Relaxed structures from a DFT study of trimethyl(pyrrolidino)silane adsorbed on β-Si3N4(0001) with 6.0 F and 6.0 NH per nm²

They can include metastable forms and reference structures, such as a clean host or a free molecule. Learned potentials proposed many of the starting structures, and made any amorphous part.

A slab (C7F9H44N61Si46), relaxed in r2SCAN+rVV10 with the first 60 atoms held:
167
Lattice="13.1581 0 0 -6.5791 11.3953 0 0 0 32" pbc="T T F"
H 10.907 0.976 5
H 6.859 1.361 5
H 1.971 1.461 5
H 4.328 4.775 5
H 0.28 5.159 5
H 8.55 5.26 5
H -2.251 8.573 5
H 6.859 8.957 5
H 1.971 9.058 5
H 4.546 1.866 5.36
H -0.657 2.727 5.36
H 9.268 3.005 5.359
H -2.033 5.664 5.36
H 5.922 6.525 5.36
H 2.689 6.803 5.359
H 4.546 9.463 5.36
H -0.657 10.323 5.36
H -3.89 10.602 5.359
N 8.772 0 6.197
Si 10.487 0.212 6.197
Si 7.731 1.379 6.197
Si 1.52 2.207 6.197
N -0.203 2.392 6.197
N 4.609 2.426 6.197
N 8.752 2.779 6.197
N 2.193 3.798 6.197
Si 3.908 4.011 6.197
Si 1.152 5.177 6.197
Si 8.099 6.006 6.197
N -1.97 6.225 6.197
N 6.376 6.191 6.197
N 2.173 6.577 6.197
N -4.386 7.597 6.197
Si -2.672 7.809 6.197
Si 7.731 8.975 6.197
Si 1.52 9.804 6.197
N -0.203 9.989 6.197
N 4.609 10.023 6.197
N -4.406 10.375 6.197
N 4.386 0 7.649
N 10.985 1.02 7.649
N 1.97 1.372 7.649
N 6.782 1.406 7.649
Si 5.059 1.591 7.649
Si -1.152 2.42 7.649
Si 9.251 3.586 7.649
N -2.193 3.799 7.649
N 4.406 4.818 7.649
N 0.203 5.205 7.649
N 8.549 5.171 7.649
Si -1.52 5.389 7.649
Si 5.427 6.218 7.649
Si 2.672 7.384 7.649
N 4.386 7.597 7.649
N -2.173 8.617 7.649
N 1.97 8.969 7.649
N 6.782 9.003 7.649
Si 5.059 9.188 7.649
Si -1.152 10.017 7.649
Si -3.908 11.183 7.649
N 8.772 0 9.103
Si 10.488 0.202 9.092
Si 7.738 1.385 9.091
Si 1.509 2.212 9.09
N -0.219 2.388 9.103
N 4.622 2.415 9.107
N 8.755 2.794 9.104
N 2.193 3.799 9.104
Si 3.91 3.999 9.092
Si 1.16 5.184 9.092
Si 8.089 6.01 9.092
N -1.958 6.215 9.104
N 6.361 6.185 9.105
N 2.177 6.592 9.104
N -4.385 7.597 9.104
Si -2.669 7.8 9.093
Si 7.739 8.982 9.093
Si 1.51 9.807 9.092
N -0.219 9.984 9.104
N 4.622 10.012 9.105
N -4.402 10.391 9.104
N 10.951 1.029 10.535
N 1.994 1.398 10.531
N 6.793 1.372 10.533
N 4.37 4.825 10.536
N 0.213 5.17 10.536
N 8.575 5.198 10.536
N -2.206 8.626 10.537
N 1.994 8.994 10.536
N 6.794 8.969 10.538
Si 5.076 1.592 10.58
Si -1.164 2.408 10.568
Si 9.243 3.603 10.571
Si -1.503 5.388 10.57
Si 5.417 6.202 10.572
Si 2.665 7.399 10.571
Si 5.078 9.184 10.571
Si -1.161 10.005 10.572
Si -3.913 11.199 10.57
N 4.387 0.002 10.677
N -2.194 3.8 10.672
N 4.387 7.596 10.675
N -0.143 2.356 11.941
N 8.684 2.745 11.945
N 6.44 6.148 11.947
N -1.966 6.299 11.945
N 2.105 6.543 11.946
N -0.139 9.952 11.947
N 4.618 10.097 11.946
N -4.464 10.338 11.944
Si 10.469 0.229 11.98
Si 7.732 1.347 11.972
Si 1.543 2.218 11.974
N 4.613 2.502 11.959
Si 3.882 4.028 11.981
Si 1.146 5.148 11.982
Si 8.127 6.016 11.982
Si -2.692 7.828 11.981
Si 7.73 8.948 11.982
Si 1.548 9.814 11.98
N 2.19 3.797 12.136
N -4.384 7.597 12.135
N 2.199 11.393 12.128
H 4.589 1.984 12.833
H -0.608 2.598 12.808
H 9.107 3.039 12.816
H -1.944 5.774 12.811
H 5.974 6.389 12.813
H 2.552 6.821 12.81
H 4.642 9.573 12.812
H -0.6 10.231 12.805
H -3.999 10.608 12.803
F 6.771 1.303 13.238
F 2.035 1.381 13.233
F 4.332 4.904 13.238
F 10.927 1.07 13.256
F 0.187 5.125 13.256
F 8.631 5.198 13.255
F -2.234 8.669 13.257
F 6.773 8.926 13.258
F 2.049 8.998 13.255
H 4.591 0.178 14.197
H 6.233 3.681 14.362
H -4.489 11.014 15.066
C 4.708 0.41 15.272
H 7.195 2.648 15.421
C 6.448 3.445 15.405
H 5.783 0.446 15.469
H 3.296 4.654 15.529
N 4.054 1.681 15.606
H 1.931 1.929 15.622
H -2.482 9.739 15.693
H 6.904 4.328 15.861
C -4.04 11.261 16.032
C -2.603 10.748 16.09
C 2.709 1.383 16.158
Si 4.921 2.981 16.374
C 3.736 4.421 16.499
H -4.683 10.85 16.81
H 4.256 5.314 16.856
H -2.238 10.763 17.122
H 2.645 1.674 17.216
H 2.924 4.215 17.2
H 6.161 1.648 18.076
C 5.471 2.495 18.103
H 5.988 3.32 18.602
H 4.624 2.213 18.734

A slab (C7F9H44N61Si46), relaxed in r2SCAN+rVV10 with the first 60 atoms held:
167
Lattice="13.1581 0 0 -6.5791 11.3953 0 0 0 32" pbc="T T F"
H 10.907 0.976 5
H 6.859 1.361 5
H 1.971 1.461 5
H 4.328 4.775 5
H 0.28 5.159 5
H 8.55 5.26 5
H -2.251 8.573 5
H 6.859 8.957 5
H 1.971 9.058 5
H 4.546 1.866 5.36
H -0.657 2.727 5.36
H 9.268 3.005 5.359
H -2.033 5.664 5.36
H 5.922 6.525 5.36
H 2.689 6.803 5.359
H 4.546 9.463 5.36
H -0.657 10.323 5.36
H -3.89 10.602 5.359
N 8.772 0 6.197
Si 10.487 0.212 6.197
Si 7.731 1.379 6.197
Si 1.52 2.207 6.197
N -0.203 2.392 6.197
N 4.609 2.426 6.197
N 8.752 2.779 6.197
N 2.193 3.798 6.197
Si 3.908 4.011 6.197
Si 1.152 5.177 6.197
Si 8.099 6.006 6.197
N -1.97 6.225 6.197
N 6.376 6.191 6.197
N 2.173 6.577 6.197
N -4.386 7.597 6.197
Si -2.672 7.809 6.197
Si 7.731 8.975 6.197
Si 1.52 9.804 6.197
N -0.203 9.989 6.197
N 4.609 10.023 6.197
N -4.406 10.375 6.197
N 4.386 0 7.649
N 10.985 1.02 7.649
N 1.97 1.372 7.649
N 6.782 1.406 7.649
Si 5.059 1.591 7.649
Si -1.152 2.42 7.649
Si 9.251 3.586 7.649
N -2.193 3.799 7.649
N 4.406 4.818 7.649
N 0.203 5.205 7.649
N 8.549 5.171 7.649
Si -1.52 5.389 7.649
Si 5.427 6.218 7.649
Si 2.672 7.384 7.649
N 4.386 7.597 7.649
N -2.173 8.617 7.649
N 1.97 8.969 7.649
N 6.782 9.003 7.649
Si 5.059 9.188 7.649
Si -1.152 10.017 7.649
Si -3.908 11.183 7.649
N 8.772 0.001 9.104
Si 10.489 0.203 9.092
Si 7.739 1.387 9.094
Si 1.509 2.211 9.093
N -0.219 2.387 9.106
N 4.622 2.415 9.105
N 8.756 2.796 9.106
N 2.193 3.798 9.104
Si 3.909 3.999 9.092
Si 1.159 5.183 9.09
Si 8.089 6.009 9.093
N -1.959 6.214 9.106
N 6.361 6.184 9.104
N 2.175 6.592 9.103
N -4.386 7.597 9.103
Si -2.67 7.799 9.091
Si 7.739 8.982 9.092
Si 1.51 9.809 9.091
N -0.218 9.985 9.104
N 4.62 10.013 9.102
N -4.403 10.392 9.104
N 10.951 1.028 10.537
N 1.997 1.4 10.537
N 6.795 1.375 10.54
N 4.369 4.825 10.537
N 0.213 5.17 10.532
N 8.573 5.198 10.539
N -2.211 8.628 10.532
N 1.995 8.996 10.534
N 6.791 8.968 10.534
Si 5.079 1.59 10.573
Si -1.162 2.407 10.574
Si 9.245 3.603 10.576
Si -1.503 5.391 10.575
Si 5.414 6.203 10.568
Si 2.663 7.401 10.568
Si 5.075 9.181 10.565
Si -1.161 10.002 10.572
Si -3.913 11.199 10.571
N 4.388 0 10.677
N -2.192 3.8 10.677
N 4.384 7.594 10.666
N -0.141 2.351 11.949
N 4.613 2.501 11.948
N 6.432 6.155 11.942
N 2.107 6.543 11.943
N -0.137 9.944 11.947
N 4.608 10.087 11.939
N -4.476 10.343 11.944
Si 10.468 0.222 11.978
Si 7.732 1.355 11.985
Si 1.546 2.216 11.983
N 8.694 2.746 11.954
Si 3.885 4.029 11.983
Si 1.148 5.149 11.973
Si 8.118 6.019 11.981
N -1.964 6.307 11.951
Si -2.7 7.831 11.976
Si 7.723 8.949 11.979
Si 1.551 9.816 11.979
N 8.774 0.001 12.134
N 2.192 3.799 12.136
N 8.768 7.599 12.13
H 4.639 1.978 12.814
H -0.607 2.579 12.82
H 9.151 3.018 12.818
H -1.915 5.798 12.826
H 5.965 6.385 12.81
H 2.546 6.827 12.81
H 4.637 9.566 12.806
H -0.6 10.2 12.811
H -4.036 10.626 12.811
F 0.178 5.132 13.236
F -2.252 8.7 13.237
F 2.065 8.996 13.248
F 10.947 1.037 13.258
F 6.769 1.324 13.256
F 2.05 1.397 13.255
F 4.342 4.873 13.256
F 8.6 5.207 13.262
F 6.766 8.927 13.255
H -2.132 3.774 14.046
H -0.123 7.966 14.499
H 0.913 3.556 15.022
C 10.71 3.599 15.08
H -2.609 6.761 15.13
H 10.5 2.533 15.193
H 9.775 4.143 15.231
H 1.08 6.096 15.436
C -0.026 7.981 15.588
H -1.981 8.983 15.773
H 0.708 8.742 15.858
C 0.492 3.318 16
H 0.369 2.234 16.06
N -0.924 5.869 16.085
C 0.349 6.589 16.084
C -2.047 6.814 16.076
C -1.394 8.189 16.233
Si -1.141 4.177 16.294
H 1.231 3.603 16.754
H -2.764 6.612 16.881
H 0.793 6.655 17.091
H -1.27 8.423 17.294
C -1.758 3.75 18.012
H 11.233 2.675 18.121
H 10.454 4.25 18.234
H -1.037 4.053 18.776

A slab (C7F9H44N61Si46), relaxed in r2SCAN+rVV10 with the first 60 atoms held:
167
Lattice="13.1581 0 0 -6.5791 11.3953 0 0 0 32" pbc="T T F"
H 10.907 0.976 5
H 6.859 1.361 5
H 1.971 1.461 5
H 4.328 4.775 5
H 0.28 5.159 5
H 8.55 5.26 5
H -2.251 8.573 5
H 6.859 8.957 5
H 1.971 9.058 5
H 4.546 1.866 5.36
H -0.657 2.727 5.36
H 9.268 3.005 5.359
H -2.033 5.664 5.36
H 5.922 6.525 5.36
H 2.689 6.803 5.359
H 4.546 9.463 5.36
H -0.657 10.323 5.36
H -3.89 10.602 5.359
N 8.772 0 6.197
Si 10.487 0.212 6.197
Si 7.731 1.379 6.197
Si 1.52 2.207 6.197
N -0.203 2.392 6.197
N 4.609 2.426 6.197
N 8.752 2.779 6.197
N 2.193 3.798 6.197
Si 3.908 4.011 6.197
Si 1.152 5.177 6.197
Si 8.099 6.006 6.197
N -1.97 6.225 6.197
N 6.376 6.191 6.197
N 2.173 6.577 6.197
N -4.386 7.597 6.197
Si -2.672 7.809 6.197
Si 7.731 8.975 6.197
Si 1.52 9.804 6.197
N -0.203 9.989 6.197
N 4.609 10.023 6.197
N -4.406 10.375 6.197
N 4.386 0 7.649
N 10.985 1.02 7.649
N 1.97 1.372 7.649
N 6.782 1.406 7.649
Si 5.059 1.591 7.649
Si -1.152 2.42 7.649
Si 9.251 3.586 7.649
N -2.193 3.799 7.649
N 4.406 4.818 7.649
N 0.203 5.205 7.649
N 8.549 5.171 7.649
Si -1.52 5.389 7.649
Si 5.427 6.218 7.649
Si 2.672 7.384 7.649
N 4.386 7.597 7.649
N -2.173 8.617 7.649
N 1.97 8.969 7.649
N 6.782 9.003 7.649
Si 5.059 9.188 7.649
Si -1.152 10.017 7.649
Si -3.908 11.183 7.649
N 8.772 -0.001 9.103
Si 10.488 0.201 9.092
Si 7.739 1.385 9.089
Si 1.51 2.21 9.093
N -0.219 2.386 9.104
N 4.62 2.416 9.105
N 8.754 2.794 9.103
N 2.192 3.798 9.103
Si 3.909 4 9.092
Si 1.159 5.183 9.092
Si 8.089 6.01 9.092
N -1.959 6.214 9.103
N 6.361 6.186 9.105
N 2.177 6.591 9.104
N -4.386 7.598 9.104
Si -2.669 7.8 9.093
Si 7.739 8.984 9.094
Si 1.509 9.807 9.091
N -0.219 9.983 9.105
N 4.623 10.013 9.105
N -4.402 10.392 9.106
N 10.947 1.028 10.537
N 1.994 1.398 10.537
N 6.792 1.37 10.53
N 4.369 4.829 10.534
N 0.211 5.168 10.534
N 8.574 5.197 10.535
N -2.207 8.625 10.537
N 1.998 8.995 10.533
N 6.796 8.971 10.54
Si 5.076 1.591 10.573
Si -1.166 2.406 10.568
Si 9.24 3.601 10.571
Si -1.506 5.384 10.567
Si 5.419 6.203 10.572
Si 2.667 7.399 10.57
Si 5.079 9.186 10.573
Si -1.16 10.002 10.575
Si -3.913 11.199 10.575
N 4.388 0.001 10.677
N 10.96 3.796 10.671
N 4.389 7.597 10.676
N -0.148 2.356 11.942
N 4.613 2.507 11.947
N 8.679 2.743 11.947
N 6.441 6.143 11.948
N -1.97 6.292 11.941
N 2.105 6.542 11.942
N -0.138 9.94 11.949
N 4.616 10.099 11.947
Si 10.465 0.229 11.982
Si 7.725 1.343 11.972
Si 1.538 2.22 11.979
Si 3.879 4.032 11.978
Si 1.143 5.149 11.979
Si 8.129 6.018 11.979
Si -2.691 7.822 11.98
Si 7.731 8.952 11.985
Si 1.55 9.809 11.98
N -4.464 10.343 11.953
N 2.188 3.799 12.129
N -4.384 7.599 12.133
N 2.193 11.392 12.135
H 4.633 1.983 12.814
H -0.614 2.585 12.811
H 9.132 3.013 12.811
H -1.944 5.769 12.808
H 5.975 6.38 12.815
H 2.541 6.828 12.81
H 4.637 9.573 12.813
H -0.602 10.167 12.821
H -4.011 10.621 12.818
F 6.745 1.308 13.227
F 4.325 4.888 13.248
F 8.647 5.201 13.249
F 2.069 8.983 13.241
F 10.918 1.075 13.256
F 2.021 1.407 13.26
F 0.186 5.128 13.254
F -2.219 8.644 13.26
F 6.77 8.923 13.258
H 4.548 0.102 14.016
H 6.662 3.774 14.263
H 0.945 10.666 14.951
C -2.365 11.342 15.047
H 4.673 2.75 15.143
H -2.763 10.327 15.12
H 3.392 0.639 15.238
H 8.216 1.647 15.316
C 6.491 3.957 15.327
H 6.171 4.993 15.447
H 8.663 3.981 15.683
H 0.053 9.356 15.734
C 5.471 2.957 15.866
C 0.431 10.373 15.869
C 7.741 3.606 16.129
N 6.26 1.759 16.15
C 7.69 2.079 16.182
Si 5.623 0.166 16.268
H 1.183 10.341 16.661
H 4.987 3.358 16.77
H 8.179 1.689 17.081
H 7.663 4.018 17.14
H -2.043 10.168 18.025
C -1.643 11.184 17.969
H 4.127 0.476 18.227
H -0.871 11.281 18.736

A slab (C7F9H44N61Si46), relaxed in r2SCAN+rVV10 with the first 60 atoms held:
167
Lattice="13.1581 0 0 -6.5791 11.3953 0 0 0 32" pbc="T T F"
H 10.907 0.976 5
H 6.859 1.361 5
H 1.971 1.461 5
H 4.328 4.775 5
H 0.28 5.159 5
H 8.55 5.26 5
H -2.251 8.573 5
H 6.859 8.957 5
H 1.971 9.058 5
H 4.546 1.866 5.36
H -0.657 2.727 5.36
H 9.268 3.005 5.359
H -2.033 5.664 5.36
H 5.922 6.525 5.36
H 2.689 6.803 5.359
H 4.546 9.463 5.36
H -0.657 10.323 5.36
H -3.89 10.602 5.359
N 8.772 0 6.197
Si 10.487 0.212 6.197
Si 7.731 1.379 6.197
Si 1.52 2.207 6.197
N -0.203 2.392 6.197
N 4.609 2.426 6.197
N 8.752 2.779 6.197
N 2.193 3.798 6.197
Si 3.908 4.011 6.197
Si 1.152 5.177 6.197
Si 8.099 6.006 6.197
N -1.97 6.225 6.197
N 6.376 6.191 6.197
N 2.173 6.577 6.197
N -4.386 7.597 6.197
Si -2.672 7.809 6.197
Si 7.731 8.975 6.197
Si 1.52 9.804 6.197
N -0.203 9.989 6.197
N 4.609 10.023 6.197
N -4.406 10.375 6.197
N 4.386 0 7.649
N 10.985 1.02 7.649
N 1.97 1.372 7.649
N 6.782 1.406 7.649
Si 5.059 1.591 7.649
Si -1.152 2.42 7.649
Si 9.251 3.586 7.649
N -2.193 3.799 7.649
N 4.406 4.818 7.649
N 0.203 5.205 7.649
N 8.549 5.171 7.649
Si -1.52 5.389 7.649
Si 5.427 6.218 7.649
Si 2.672 7.384 7.649
N 4.386 7.597 7.649
N -2.173 8.617 7.649
N 1.97 8.969 7.649
N 6.782 9.003 7.649
Si 5.059 9.188 7.649
Si -1.152 10.017 7.649
Si -3.908 11.183 7.649
N 8.771 0 9.104
Si 10.488 0.202 9.092
Si 7.738 1.385 9.092
Si 1.51 2.211 9.092
N -0.219 2.387 9.106
N 4.62 2.416 9.103
N 8.755 2.794 9.104
N 2.193 3.799 9.103
Si 3.909 4.001 9.092
Si 1.159 5.184 9.093
Si 8.089 6.009 9.093
N -1.958 6.213 9.105
N 6.36 6.185 9.105
N 2.177 6.593 9.105
N -4.386 7.596 9.104
Si -2.67 7.798 9.092
Si 7.739 8.982 9.09
Si 1.509 9.807 9.093
N -0.219 9.983 9.105
N 4.62 10.013 9.104
N -4.403 10.391 9.104
N 10.947 1.028 10.535
N 1.997 1.399 10.534
N 6.791 1.371 10.535
N 4.371 4.827 10.535
N 0.214 5.171 10.538
N 8.575 5.197 10.537
N -2.211 8.625 10.536
N 1.993 8.995 10.537
N 6.791 8.968 10.53
Si 5.075 1.588 10.569
Si -1.161 2.403 10.574
Si 9.244 3.601 10.572
Si -1.503 5.386 10.572
Si 5.417 6.205 10.572
Si 2.665 7.4 10.572
Si 5.076 9.188 10.571
Si -1.164 10.002 10.57
Si -3.916 11.198 10.571
N 4.384 -0.001 10.672
N -2.192 3.796 10.676
N 4.386 7.598 10.676
N -0.138 2.34 11.95
N 4.611 2.499 11.943
N 8.683 2.744 11.945
N 6.439 6.149 11.947
N -1.968 6.298 11.946
N 2.111 6.542 11.948
N -0.145 9.948 11.945
N 4.61 10.1 11.946
N -4.477 10.342 11.946
Si 10.457 0.231 11.978
Si 7.722 1.351 11.981
Si 1.55 2.216 11.98
Si 3.884 4.026 11.977
Si 1.148 5.151 11.983
Si 8.126 6.015 11.983
Si -2.693 7.827 11.982
Si 7.725 8.946 11.974
Si 1.541 9.814 11.981
N 8.766 -0.001 12.131
N 2.192 3.799 12.131
N -4.386 7.598 12.136
H 4.628 1.973 12.808
H -0.606 2.555 12.822
H 9.129 3.023 12.811
H -1.94 5.775 12.813
H 5.977 6.4 12.814
H 2.57 6.815 12.81
H 4.615 9.568 12.809
H -0.613 10.179 12.813
H -4.041 10.625 12.816
F 10.903 1.088 13.247
F 2.073 1.4 13.246
F 6.75 8.919 13.233
F 6.764 1.328 13.255
F 4.344 4.863 13.253
F 0.19 5.127 13.257
F 8.626 5.197 13.258
F -2.23 8.668 13.254
F 2.038 8.999 13.258
H 4.535 7.524 14.049
H 6.544 11.366 14.378
H -4.315 9.143 14.956
H 4.479 9.739 14.977
C 4.236 7.561 15.104
H 7.061 7.18 15.197
H 3.167 7.35 15.16
C -0.03 0.18 15.45
H 5.227 5.625 15.461
H 0.661 1.009 15.623
H 12.129 0.523 15.727
C 4.601 8.922 15.699
C 5.097 6.603 15.924
C -4.357 9.536 15.975
H -3.656 10.372 16.044
C 6.406 7.376 16.063
N 5.993 8.778 16.118
Si 7.073 10.082 16.445
H 3.935 9.152 16.544
H -3.985 8.749 16.637
H 4.645 6.459 16.909
H 6.963 7.078 16.957
C -6.081 10.555 18.259
H -5.382 11.371 18.46
H 6.085 10.883 18.581
H 7.364 9.709 18.887
